Relaxed point defects in RuOsTe4 (P212121)

Each is one defect in a periodic cell, named by the atoms that it adds and removes. Nearby atoms may have rearranged, and its site needn't be the most stable one. Unless it was free, the lattice is the bulk crystal's, which may come from another functional.

Ru in place of one Te atom (Os16Ru17Te63, charge +4), loosely relaxed in r2SCAN+rVV10:
96
Lattice="0 13.0305 0 12.8431 6.5153 0 0 6.5153 -12.8925" pbc="T T T"
Te 2.328 8.577 -12.094
Te 7.283 11.78 -12.052
Te 8.79 15.049 -12.063
Te 0.873 18.326 -12.065
Te 7.305 18.311 -12.061
Te 8.771 21.564 -12.056
Te 0.85 11.825 -12.046
Te 2.366 15.095 -12.024
Ru 0.057 7.648 -11.251
Os 3.213 10.854 -11.239
Os 9.646 10.897 -11.242
Ru 6.432 14.123 -11.232
Ru 0.018 14.177 -11.23
Os 9.638 17.417 -11.24
Os 3.314 17.614 -11.137
Ru 6.259 20.555 -11.103
Te 5.658 16.535 -10.564
Te 5.585 10.053 -10.469
Te 4.032 13.333 -10.508
Te 10.465 13.352 -10.519
Te 12.033 16.605 -10.5
Te 10.463 19.868 -10.509
Te 12.036 23.121 -10.501
Ru 4.578 19.269 -9.909
Te 0.835 6.802 -8.855
Te 2.39 10.08 -8.827
Te 8.839 10.113 -8.817
Te 0.806 13.344 -8.825
Te 7.253 13.345 -8.83
Te 2.38 16.581 -8.798
Te 8.82 16.63 -8.838
Te 7.279 19.906 -8.771
Os 3.309 7.553 -8.298
Ru 6.325 17.526 -8.212
Ru 0.014 4.386 -8.108
Ru 0.004 10.89 -8.102
Ru 6.423 10.907 -8.091
Os 3.211 14.147 -8.113
Os 9.641 14.17 -8.114
Os 9.654 20.682 -8.103
Te 5.58 8.586 -7.266
Te 4.073 11.802 -7.265
Te 10.503 11.821 -7.272
Te 5.549 15.09 -7.316
Te 11.994 15.074 -7.292
Te 10.503 18.331 -7.277
Te 11.986 21.599 -7.283
Te 4.029 18.29 -7.22
Te 0.845 4.477 -5.59
Te 2.369 7.728 -5.59
Te 8.798 7.734 -5.583
Te 0.859 10.993 -5.601
Te 7.29 10.998 -5.601
Te 2.358 14.234 -5.597
Te 8.781 14.24 -5.606
Te 7.264 17.517 -5.629
Ru 3.208 5.394 -4.771
Os 0.014 8.628 -4.797
Os 6.421 8.641 -4.779
Ru 3.219 11.891 -4.775
Ru 9.632 11.897 -4.783
Os 0.003 15.145 -4.791
Os 6.411 15.168 -4.81
Ru 9.625 18.399 -4.8
Te 10.459 9.451 -4.05
Te 5.613 12.716 -4.054
Te 12.02 12.711 -4.056
Te 4.016 15.971 -4.058
Te 10.453 15.958 -4.061
Te 12.014 19.22 -4.062
Te 5.603 6.204 -4.05
Te 4.035 9.457 -4.04
Te 0.804 2.935 -2.394
Te 2.389 6.21 -2.367
Te 8.817 6.186 -2.396
Te 0.811 9.447 -2.385
Te 7.24 9.448 -2.377
Te 2.382 12.712 -2.4
Te 8.82 12.713 -2.394
Te 7.229 15.958 -2.389
Os 0.005 5.383 -1.651
Os 6.423 5.371 -1.657
Ru 9.632 8.625 -1.655
Os 0.003 11.892 -1.662
Ru 9.622 15.151 -1.656
Ru 3.206 8.662 -1.625
Os 6.433 11.9 -1.637
Ru 3.19 15.136 -1.634
Te 4.073 4.458 -0.851
Te 10.491 10.975 -0.859
Te 10.49 17.49 -0.855
Te 5.566 7.729 -0.834
Te 11.988 7.729 -0.85
Te 4.075 11.019 -0.848
Te 5.545 14.231 -0.795
Te 11.984 14.255 -0.833

Ru in place of one Te atom (Os16Ru17Te63, charge -2), loosely relaxed in r2SCAN+rVV10:
96
Lattice="0 13.0305 0 12.8431 6.5153 0 0 6.5153 -12.8925" pbc="T T T"
Te 2.349 8.582 -12.059
Te 2.359 15.136 -12.092
Te 8.77 15.09 -12.056
Te 7.258 18.334 -12.059
Te 0.865 18.365 -12.067
Te 8.762 21.599 -12.063
Te 0.865 11.845 -12.048
Te 7.275 11.84 -12.046
Os 3.234 17.476 -11.309
Ru 0 7.667 -11.232
Os 3.215 10.928 -11.24
Os 9.634 10.917 -11.239
Ru 0.005 14.186 -11.235
Ru 6.426 14.182 -11.227
Os 9.639 17.438 -11.237
Ru 6.419 20.691 -11.229
Te 5.608 10.111 -10.501
Te 4.019 13.388 -10.508
Te 10.45 13.369 -10.506
Te 5.598 16.631 -10.53
Te 12.031 16.63 -10.502
Te 4.025 19.883 -10.527
Te 10.447 19.89 -10.51
Te 12.037 23.149 -10.503
Te 0.826 6.846 -8.836
Te 2.401 10.116 -8.836
Te 8.817 10.113 -8.831
Te 0.827 13.371 -8.834
Te 7.237 13.368 -8.83
Te 2.394 16.619 -8.832
Te 8.814 16.63 -8.833
Te 7.242 19.884 -8.834
Ru 0 4.407 -8.094
Os 3.21 7.663 -8.106
Ru 0.004 10.926 -8.104
Ru 6.426 10.924 -8.101
Os 3.21 14.178 -8.089
Os 9.632 14.178 -8.101
Ru 6.418 17.442 -8.103
Os 9.636 20.695 -8.099
Te 5.56 8.583 -7.285
Te 4.071 11.825 -7.278
Te 10.494 11.825 -7.278
Te 5.557 15.102 -7.288
Te 11.989 15.094 -7.295
Te 4.065 18.343 -7.28
Te 10.494 18.339 -7.277
Te 11.987 21.609 -7.287
Te 0.872 4.479 -5.605
Te 8.77 7.737 -5.591
Te 2.375 7.754 -5.576
Te 0.879 10.998 -5.607
Te 7.288 11.008 -5.603
Te 2.349 14.229 -5.571
Te 8.771 14.252 -5.593
Te 7.283 17.521 -5.606
Ru 3.215 5.39 -4.785
Os 6.418 8.652 -4.783
Ru 3.227 11.89 -4.797
Ru 9.639 11.91 -4.787
Os 6.417 15.167 -4.787
Os 12.837 15.163 -4.794
Ru 9.637 18.427 -4.784
Os 12.838 21.675 -4.783
Te 5.588 12.723 -4.051
Te 12.034 12.714 -4.054
Te 10.445 15.977 -4.052
Te 5.598 6.209 -4.049
Te 4.045 9.506 -3.991
Te 10.443 9.46 -4.048
Te 4.019 15.965 -4.042
Te 12.048 19.225 -4.041
Te 0.836 2.92 -2.383
Te 2.39 6.216 -2.383
Te 8.803 6.209 -2.389
Te 0.821 9.468 -2.394
Te 7.215 9.477 -2.37
Te 8.792 12.719 -2.393
Te 7.224 15.966 -2.367
Te 2.558 12.547 -2.23
Os 0.003 5.377 -1.652
Ru 9.626 8.647 -1.652
Ru 3.195 8.677 -1.653
Os 6.37 11.897 -1.664
Ru 9.632 15.16 -1.654
Os 6.414 5.399 -1.648
Ru 3.22 15.157 -1.635
Os 12.824 18.403 -1.638
Te 4.059 4.477 -0.855
Te 10.486 10.996 -0.853
Te 10.479 17.508 -0.854
Te 11.987 7.738 -0.841
Te 5.547 7.774 -0.822
Ru 4.004 10.973 -0.816
Te 5.526 14.207 -0.822
Te 11.991 14.254 -0.845

Ru in place of one Te atom (Os16Ru17Te63, charge -4), relaxed in r2SCAN+rVV10:
96
Lattice="0 13.0305 0 12.8431 6.5153 0 0 6.5153 -12.8925" pbc="T T T"
Te 2.347 8.584 -12.054
Te 2.353 15.139 -12.092
Te 8.771 15.095 -12.058
Te 7.263 18.342 -12.055
Te 0.875 18.374 -12.065
Te 8.763 21.604 -12.06
Te 7.28 11.847 -12.043
Te 0.869 11.853 -12.046
Os 9.629 10.932 -11.254
Os 9.635 17.449 -11.252
Os 3.223 17.482 -11.321
Ru 0.007 7.68 -11.244
Os 3.212 10.939 -11.248
Ru 0.011 14.2 -11.248
Ru 6.435 14.193 -11.237
Ru 6.426 20.707 -11.241
Te 5.589 10.097 -10.484
Te 4.039 13.377 -10.497
Te 10.468 13.356 -10.487
Te 5.579 16.618 -10.513
Te 12.012 16.614 -10.48
Te 4.044 19.869 -10.51
Te 10.47 19.873 -10.49
Te 12.018 23.134 -10.485
Te 0.844 6.826 -8.855
Te 2.383 10.1 -8.851
Te 0.837 13.356 -8.851
Te 2.378 16.603 -8.864
Te 8.799 16.615 -8.854
Te 7.256 19.87 -8.85
Te 8.808 10.1 -8.849
Te 7.252 13.356 -8.847
Os 3.215 7.67 -8.095
Ru 0 10.939 -8.09
Ru 6.426 10.935 -8.093
Ru 12.84 10.931 -8.083
Os 3.211 14.181 -8.084
Os 9.633 14.186 -8.089
Ru 6.417 17.456 -8.093
Os 9.637 20.7 -8.087
Te 5.555 8.59 -7.286
Te 4.075 11.827 -7.281
Te 10.498 11.831 -7.279
Te 5.549 15.109 -7.293
Te 11.986 15.099 -7.296
Te 4.07 18.344 -7.28
Te 10.495 18.342 -7.277
Te 11.981 21.616 -7.29
Te 0.872 4.477 -5.606
Te 8.766 7.737 -5.595
Te 2.373 7.754 -5.579
Te 0.885 10.994 -5.607
Te 7.288 11.004 -5.604
Te 2.349 14.231 -5.577
Te 8.764 14.253 -5.596
Te 7.285 17.518 -5.608
Ru 3.214 5.389 -4.783
Os 6.416 8.65 -4.78
Ru 3.23 11.894 -4.794
Ru 9.636 11.909 -4.786
Os -0.001 15.155 -4.78
Os 6.411 15.166 -4.788
Os 12.838 15.16 -4.788
Ru 9.635 18.426 -4.782
Te 10.447 9.462 -4.05
Te 12.028 12.716 -4.053
Te 10.445 15.976 -4.051
Te 5.594 6.212 -4.045
Te 4.045 9.509 -3.985
Te 5.591 12.727 -4.049
Te 4.017 15.969 -4.035
Te 12.044 19.224 -4.041
Te 0.835 2.921 -2.381
Te 2.39 6.218 -2.384
Te 8.798 6.213 -2.39
Te 0.822 9.47 -2.393
Te 7.215 9.473 -2.369
Te 8.789 12.721 -2.392
Te 7.225 15.968 -2.371
Te 2.563 12.545 -2.23
Os 0.002 5.377 -1.652
Ru 9.631 8.648 -1.657
Ru 3.196 8.674 -1.65
Os 6.368 11.895 -1.663
Ru 9.635 15.16 -1.656
Os 6.41 5.396 -1.646
Ru 3.22 15.155 -1.634
Os 12.824 18.4 -1.639
Te 4.064 4.476 -0.85
Te 10.494 10.995 -0.853
Te 10.484 17.509 -0.853
Te 11.981 7.735 -0.836
Te 5.54 7.772 -0.817
Ru 4.011 10.974 -0.831
Te 5.523 14.204 -0.818
Te 11.985 14.252 -0.841

Ru in place of one Te atom (Os16Ru17Te63, charge +1, atomic moments summing to 1 μB), relaxed in r2SCAN+rVV10:
96
Lattice="0 13.0305 0 12.8431 6.5153 0 0 6.5153 -12.8925" pbc="T T T"
Te 2.342 8.574 -12.056
Te 2.373 15.098 -12.076
Te 8.779 15.065 -12.054
Te 0.852 18.345 -12.068
Te 8.78 21.587 -12.061
Te 0.855 11.828 -12.049
Te 7.286 11.814 -12.043
Te 7.259 18.329 -12.04
Os 3.304 17.463 -11.416
Os 9.632 17.424 -11.25
Ru 0.002 7.652 -11.239
Os 3.217 10.918 -11.239
Os 9.647 10.907 -11.242
Ru 0.012 14.178 -11.242
Ru 6.427 14.158 -11.227
Ru 6.431 20.681 -11.241
Te 5.61 10.1 -10.498
Te 4.03 13.363 -10.502
Te 10.455 13.355 -10.503
Te 5.624 16.6 -10.516
Te 12.027 16.615 -10.503
Te 4.041 19.884 -10.542
Te 10.457 19.874 -10.512
Te 12.04 23.128 -10.504
Te 0.825 6.839 -8.838
Te 2.398 10.101 -8.833
Te 8.823 10.098 -8.832
Te 7.248 13.349 -8.827
Te 0.824 13.354 -8.836
Te 2.398 16.605 -8.847
Te 8.823 16.613 -8.834
Te 7.248 19.871 -8.835
Ru 0.007 4.394 -8.112
Os 3.217 7.644 -8.113
Ru 0.004 10.909 -8.107
Ru 6.426 10.91 -8.097
Os 3.215 14.166 -8.101
Os 9.638 14.162 -8.101
Ru 6.42 17.421 -8.111
Os 9.64 20.678 -8.107
Te 5.568 8.562 -7.297
Te 4.069 11.815 -7.283
Te 10.496 11.81 -7.28
Te 5.565 15.079 -7.292
Te 11.99 15.082 -7.295
Te 4.07 18.327 -7.296
Te 10.496 18.325 -7.285
Te 11.991 21.596 -7.299
Te 0.865 4.472 -5.616
Te 2.368 7.733 -5.594
Te 8.78 7.716 -5.602
Te 0.871 10.989 -5.613
Te 7.295 10.981 -5.608
Te 2.352 14.23 -5.585
Te 8.777 14.236 -5.597
Te 7.286 17.498 -5.612
Ru 3.213 5.382 -4.798
Os 0.005 8.634 -4.795
Os 6.427 8.634 -4.793
Ru 3.235 11.883 -4.791
Ru 9.626 11.891 -4.785
Os 6.418 15.147 -4.785
Ru 9.636 18.407 -4.792
Os 12.841 21.666 -4.793
Te 5.605 6.186 -4.066
Te 10.444 9.442 -4.061
Te 4.056 9.481 -4.053
Te 5.601 12.707 -4.072
Te 12.024 12.701 -4.067
Te 4.018 15.961 -4.054
Te 10.447 15.957 -4.062
Te 12.037 19.222 -4.062
Te 0.814 2.924 -2.392
Te 2.376 6.192 -2.4
Te 8.807 6.184 -2.397
Te 7.216 9.423 -2.386
Te 0.814 9.451 -2.396
Te 8.777 12.691 -2.385
Te 7.23 15.94 -2.381
Te 2.473 12.635 -2.294
Os 6.41 5.367 -1.651
Ru 9.619 8.636 -1.657
Os 12.83 11.896 -1.66
Ru 9.627 15.141 -1.659
Os 12.83 18.403 -1.654
Ru 3.265 8.747 -1.625
Os 6.199 11.805 -1.6
Ru 3.207 15.171 -1.638
Ru 3.931 10.962 -0.899
Te 10.474 10.978 -0.856
Te 10.479 17.491 -0.859
Te 4.056 4.476 -0.845
Te 5.583 7.73 -0.818
Te 11.978 7.732 -0.843
Te 5.517 14.229 -0.814
Te 11.99 14.248 -0.84

Ru in place of one Te atom (Os16Ru17Te63, charge -1, atomic moments summing to 1 μB), loosely relaxed in r2SCAN+rVV10:
96
Lattice="0 13.0305 0 12.8431 6.5153 0 0 6.5153 -12.8925" pbc="T T T"
Te 2.349 8.582 -12.054
Te 2.36 15.116 -12.077
Te 8.776 15.087 -12.054
Te 7.252 18.331 -12.059
Te 0.853 18.362 -12.067
Te 8.77 21.597 -12.059
Te 0.861 11.841 -12.044
Te 7.277 11.837 -12.043
Os 3.256 17.477 -11.362
Ru 0.002 7.667 -11.232
Os 3.217 10.928 -11.235
Os 9.636 10.918 -11.237
Ru 0.007 14.185 -11.234
Ru 6.43 14.179 -11.227
Os 9.635 17.439 -11.236
Ru 6.425 20.691 -11.233
Te 5.61 10.111 -10.497
Te 4.028 13.383 -10.502
Te 10.452 13.369 -10.503
Te 5.614 16.628 -10.521
Te 12.028 16.629 -10.5
Te 4.034 19.887 -10.532
Te 10.451 19.887 -10.506
Te 12.035 23.145 -10.503
Te 0.826 6.848 -8.835
Te 2.401 10.115 -8.83
Te 8.819 10.11 -8.83
Te 0.825 13.368 -8.832
Te 7.241 13.367 -8.828
Te 2.397 16.618 -8.841
Te 8.816 16.63 -8.831
Te 7.244 19.882 -8.836
Ru 0.003 4.406 -8.101
Os 3.214 7.661 -8.104
Ru 0.005 10.922 -8.101
Ru 6.427 10.923 -8.096
Os 3.213 14.179 -8.091
Os 9.634 14.177 -8.098
Ru 6.418 17.439 -8.1
Os 9.637 20.692 -8.097
Te 5.567 8.578 -7.287
Te 4.071 11.827 -7.275
Te 10.494 11.824 -7.277
Te 5.562 15.097 -7.286
Te 11.99 15.093 -7.292
Te 4.067 18.342 -7.284
Te 10.495 18.338 -7.277
Te 11.989 21.609 -7.29
Te 0.867 4.484 -5.608
Te 8.776 7.736 -5.592
Te 2.375 7.755 -5.579
Te 0.873 11.002 -5.605
Te 7.288 11.006 -5.601
Te 2.351 14.236 -5.574
Te 8.773 14.253 -5.592
Te 7.284 17.519 -5.605
Ru 3.213 5.393 -4.789
Os 6.424 8.651 -4.785
Ru 3.23 11.893 -4.791
Ru 9.635 11.91 -4.784
Os 6.418 15.166 -4.785
Os 12.841 15.163 -4.79
Ru 9.636 18.425 -4.785
Os 12.84 21.678 -4.785
Te 5.602 6.208 -4.054
Te 5.594 12.724 -4.053
Te 12.03 12.714 -4.053
Te 10.445 15.975 -4.052
Te 4.056 9.506 -4.012
Te 10.444 9.461 -4.049
Te 4.02 15.97 -4.043
Te 12.042 19.231 -4.047
Te 0.828 2.925 -2.382
Te 2.386 6.206 -2.387
Te 8.803 6.209 -2.39
Te 0.812 9.468 -2.389
Te 7.219 9.469 -2.372
Te 8.777 12.713 -2.386
Te 7.225 15.964 -2.37
Te 2.534 12.585 -2.242
Os 0 5.383 -1.652
Ru 9.626 8.649 -1.653
Os 6.338 11.883 -1.655
Ru 9.629 15.157 -1.653
Os 6.411 5.397 -1.648
Ru 3.219 8.716 -1.637
Ru 3.218 15.17 -1.632
Os 12.824 18.41 -1.644
Te 10.48 10.998 -0.852
Te 10.474 17.509 -0.855
Te 4.06 4.483 -0.847
Te 11.982 7.741 -0.839
Te 5.563 7.771 -0.82
Ru 3.942 10.944 -0.835
Te 5.53 14.217 -0.823
Te 11.988 14.254 -0.839

Os in place of one Te atom (Os17Ru16Te63, charge +2), loosely relaxed in r2SCAN+rVV10:
96
Lattice="0 13.0305 0 12.8431 6.5153 0 0 6.5153 -12.8925" pbc="T T T"
Te 2.342 8.574 -12.058
Te 2.374 15.086 -12.063
Te 8.785 15.062 -12.053
Te 0.843 18.341 -12.071
Te 8.789 21.588 -12.056
Te 0.848 11.825 -12.049
Te 7.281 11.813 -12.044
Te 7.27 18.336 -12.026
Os 3.325 17.47 -11.469
Os 9.632 17.425 -11.256
Ru 0.007 7.651 -11.238
Os 3.214 10.919 -11.242
Os 9.643 10.911 -11.238
Ru 0.018 14.181 -11.239
Ru 6.428 14.161 -11.231
Ru 6.438 20.681 -11.24
Te 5.607 10.1 -10.499
Te 4.038 13.357 -10.497
Te 10.461 13.354 -10.503
Te 5.633 16.598 -10.512
Te 12.025 16.611 -10.502
Te 4.047 19.896 -10.538
Te 10.465 19.872 -10.512
Te 12.032 23.124 -10.504
Te 0.824 6.841 -8.834
Te 2.406 10.099 -8.832
Te 8.83 10.096 -8.824
Te 0.818 13.353 -8.83
Te 7.242 13.354 -8.824
Te 2.403 16.605 -8.842
Te 8.829 16.616 -8.832
Te 7.25 19.872 -8.828
Ru 0.007 4.393 -8.119
Os 3.22 7.641 -8.11
Ru 0.008 10.904 -8.11
Ru 6.426 10.911 -8.099
Os 3.216 14.164 -8.105
Os 9.637 14.162 -8.106
Ru 6.419 17.418 -8.113
Os 9.643 20.672 -8.109
Te 5.568 8.563 -7.295
Te 4.07 11.815 -7.283
Te 10.499 11.813 -7.277
Te 5.562 15.079 -7.285
Te 11.986 15.082 -7.293
Te 4.075 18.327 -7.289
Te 10.502 18.323 -7.283
Te 11.988 21.599 -7.295
Te 0.857 4.473 -5.619
Te 2.369 7.726 -5.593
Te 8.787 7.713 -5.606
Te 0.868 10.987 -5.619
Te 7.295 10.974 -5.613
Te 2.352 14.23 -5.592
Te 8.785 14.234 -5.599
Te 7.29 17.493 -5.615
Ru 3.206 5.374 -4.794
Os 0.01 8.632 -4.796
Os 6.435 8.63 -4.791
Ru 3.229 11.882 -4.788
Ru 9.617 11.886 -4.782
Os 6.426 15.14 -4.777
Os 0.002 15.15 -4.791
Ru 9.638 18.403 -4.79
Te 5.602 6.178 -4.074
Te 10.448 9.439 -4.063
Te 4.06 9.476 -4.068
Te 5.601 12.703 -4.08
Te 12.015 12.703 -4.07
Te 4.022 15.953 -4.06
Te 10.452 15.955 -4.062
Te 12.038 19.221 -4.07
Te 0.81 2.931 -2.39
Te 2.378 6.194 -2.397
Te 8.81 6.18 -2.395
Te 7.225 9.409 -2.394
Te 0.81 9.456 -2.396
Te 8.777 12.696 -2.384
Te 7.235 15.946 -2.382
Te 2.444 12.665 -2.324
Os 6.409 5.37 -1.654
Ru 9.621 8.64 -1.659
Os 12.829 11.902 -1.664
Ru 9.626 15.144 -1.658
Os 12.827 18.408 -1.658
Ru 3.278 8.777 -1.613
Os 6.093 11.756 -1.551
Ru 3.205 15.168 -1.641
Os 3.926 11 -0.911
Te 10.478 10.979 -0.857
Te 10.479 17.492 -0.854
Te 4.058 4.476 -0.845
Te 5.585 7.728 -0.815
Te 11.979 7.736 -0.84
Te 5.518 14.243 -0.801
Te 11.988 14.25 -0.836

Os in place of one Te atom (Os17Ru16Te63, charge +4), loosely relaxed in r2SCAN+rVV10:
96
Lattice="0 13.0305 0 12.8431 6.5153 0 0 6.5153 -12.8925" pbc="T T T"
Te 2.312 8.594 -12.106
Te 7.282 11.778 -12.052
Te 8.785 15.048 -12.065
Te 0.883 18.329 -12.061
Te 7.306 18.312 -12.067
Te 8.772 21.567 -12.055
Te 0.846 11.827 -12.048
Te 2.364 15.094 -12.027
Ru 0.062 7.65 -11.252
Os 3.21 10.852 -11.24
Os 9.648 10.902 -11.244
Ru 6.427 14.119 -11.234
Ru 0.017 14.175 -11.229
Os 9.634 17.415 -11.237
Os 3.331 17.613 -11.138
Ru 6.236 20.546 -11.105
Te 5.671 16.528 -10.566
Te 5.583 10.057 -10.469
Te 4.025 13.334 -10.508
Te 10.466 13.359 -10.518
Te 12.031 16.605 -10.501
Te 10.463 19.867 -10.513
Te 12.038 23.122 -10.504
Os 4.594 19.26 -9.894
Te 0.836 6.804 -8.854
Te 2.396 10.074 -8.831
Te 8.84 10.114 -8.821
Te 0.806 13.339 -8.824
Te 7.248 13.346 -8.832
Te 2.38 16.581 -8.802
Te 8.819 16.628 -8.835
Te 7.285 19.91 -8.767
Os 3.322 7.536 -8.295
Ru 6.316 17.534 -8.214
Ru 0.015 4.386 -8.11
Ru 0.005 10.885 -8.103
Ru 6.424 10.906 -8.091
Os 3.21 14.146 -8.112
Os 9.637 14.166 -8.113
Os 9.66 20.683 -8.107
Te 5.584 8.586 -7.26
Te 4.074 11.801 -7.264
Te 10.504 11.82 -7.273
Te 5.546 15.09 -7.315
Te 11.993 15.071 -7.29
Te 10.507 18.331 -7.279
Te 11.99 21.6 -7.282
Te 4.019 18.276 -7.2
Te 0.843 4.481 -5.589
Te 2.368 7.733 -5.585
Te 8.803 7.735 -5.585
Te 0.858 10.991 -5.602
Te 7.291 10.996 -5.599
Te 2.357 14.235 -5.595
Te 8.779 14.241 -5.604
Te 7.267 17.517 -5.627
Ru 3.206 5.396 -4.76
Os 0.011 8.629 -4.794
Os 6.425 8.637 -4.778
Ru 3.215 11.892 -4.776
Ru 9.631 11.898 -4.785
Os 0.002 15.148 -4.789
Os 6.411 15.169 -4.808
Ru 9.63 18.4 -4.801
Te 10.457 9.452 -4.05
Te 5.61 12.715 -4.06
Te 12.019 12.712 -4.056
Te 4.016 15.972 -4.055
Te 10.451 15.958 -4.06
Te 12.019 19.221 -4.059
Te 5.604 6.201 -4.046
Te 4.039 9.459 -4.042
Te 0.802 2.937 -2.394
Te 2.384 6.21 -2.362
Te 8.821 6.187 -2.398
Te 0.809 9.447 -2.383
Te 7.242 9.449 -2.378
Te 2.38 12.714 -2.399
Te 8.819 12.71 -2.395
Te 7.231 15.961 -2.39
Os 6.427 5.373 -1.657
Ru 9.633 8.626 -1.655
Os 0.005 11.893 -1.659
Os 12.841 11.898 -1.651
Ru 9.62 15.149 -1.656
Ru 3.207 8.66 -1.63
Os 6.431 11.901 -1.642
Ru 3.19 15.138 -1.631
Te 4.074 4.463 -0.852
Te 4.073 11.018 -0.855
Te 10.486 10.976 -0.855
Te 10.492 17.488 -0.857
Te 5.567 7.73 -0.837
Te 11.988 7.729 -0.85
Te 5.547 14.233 -0.807
Te 11.985 14.255 -0.832

Os in place of one Te atom (Os17Ru16Te63, charge -2), loosely relaxed in r2SCAN+rVV10:
96
Lattice="0 13.0305 0 12.8431 6.5153 0 0 6.5153 -12.8925" pbc="T T T"
Te 2.348 8.581 -12.061
Te 2.363 15.126 -12.087
Te 8.768 15.093 -12.057
Te 7.264 18.334 -12.051
Te 0.861 18.365 -12.069
Te 8.769 21.601 -12.062
Te 0.864 11.844 -12.049
Te 7.282 11.839 -12.043
Os 3.261 17.479 -11.345
Ru 0.002 7.668 -11.234
Os 3.213 10.928 -11.242
Os 9.642 10.918 -11.239
Ru 0.011 14.189 -11.237
Ru 6.431 14.18 -11.222
Os 9.641 17.442 -11.241
Ru 6.426 20.696 -11.229
Te 5.607 10.112 -10.5
Te 4.024 13.384 -10.502
Te 10.45 13.371 -10.505
Te 5.604 16.623 -10.52
Te 12.03 16.629 -10.499
Te 4.035 19.891 -10.527
Te 10.453 19.887 -10.509
Te 12.043 23.147 -10.498
Te 0.825 6.846 -8.837
Te 2.399 10.112 -8.839
Te 8.818 10.113 -8.831
Te 0.823 13.367 -8.836
Te 7.241 13.366 -8.825
Te 2.392 16.615 -8.828
Te 8.816 16.629 -8.836
Te 7.245 19.881 -8.832
Ru 0.002 4.409 -8.089
Os 3.211 7.658 -8.108
Ru 0.006 10.923 -8.102
Ru 6.426 10.925 -8.1
Os 3.204 14.176 -8.089
Os 9.635 14.179 -8.098
Ru 6.421 17.44 -8.1
Os 9.637 20.695 -8.101
Te 5.559 8.583 -7.285
Te 4.071 11.824 -7.281
Te 10.495 11.826 -7.276
Te 5.553 15.1 -7.287
Te 11.988 15.094 -7.292
Te 4.068 18.34 -7.282
Te 10.495 18.339 -7.279
Te 11.986 21.61 -7.286
Te 0.87 4.482 -5.6
Te 8.769 7.736 -5.594
Te 2.374 7.753 -5.577
Te 0.879 10.996 -5.607
Te 7.283 11.004 -5.599
Te 2.345 14.232 -5.574
Te 8.769 14.249 -5.593
Te 7.284 17.517 -5.604
Ru 3.217 5.39 -4.789
Os 6.417 8.649 -4.784
Ru 3.221 11.893 -4.805
Ru 9.632 11.905 -4.788
Os 6.416 15.162 -4.788
Os 12.838 15.161 -4.793
Ru 9.637 18.426 -4.786
Os 12.837 21.676 -4.782
Te 12.026 12.715 -4.053
Te 10.445 15.976 -4.053
Te 5.598 6.209 -4.042
Te 4.046 9.511 -3.996
Te 10.442 9.46 -4.049
Te 5.58 12.726 -4.049
Te 4.02 15.968 -4.041
Te 12.042 19.228 -4.042
Te 0.834 2.924 -2.382
Te 2.394 6.221 -2.387
Te 8.802 6.211 -2.394
Te 0.823 9.471 -2.396
Te 7.21 9.471 -2.368
Te 8.774 12.718 -2.395
Te 7.226 15.962 -2.374
Te 2.546 12.562 -2.251
Os 0.005 5.38 -1.652
Ru 9.625 8.647 -1.652
Ru 3.207 8.691 -1.652
Ru 9.632 15.157 -1.655
Os 6.419 5.39 -1.643
Os 6.324 11.871 -1.642
Ru 3.216 15.155 -1.637
Os 12.826 18.407 -1.64
Te 4.063 4.475 -0.854
Te 10.491 10.996 -0.857
Te 10.477 17.509 -0.857
Te 11.984 7.74 -0.841
Te 5.548 7.761 -0.816
Os 4 11.006 -0.808
Te 5.527 14.222 -0.819
Te 11.991 14.255 -0.844
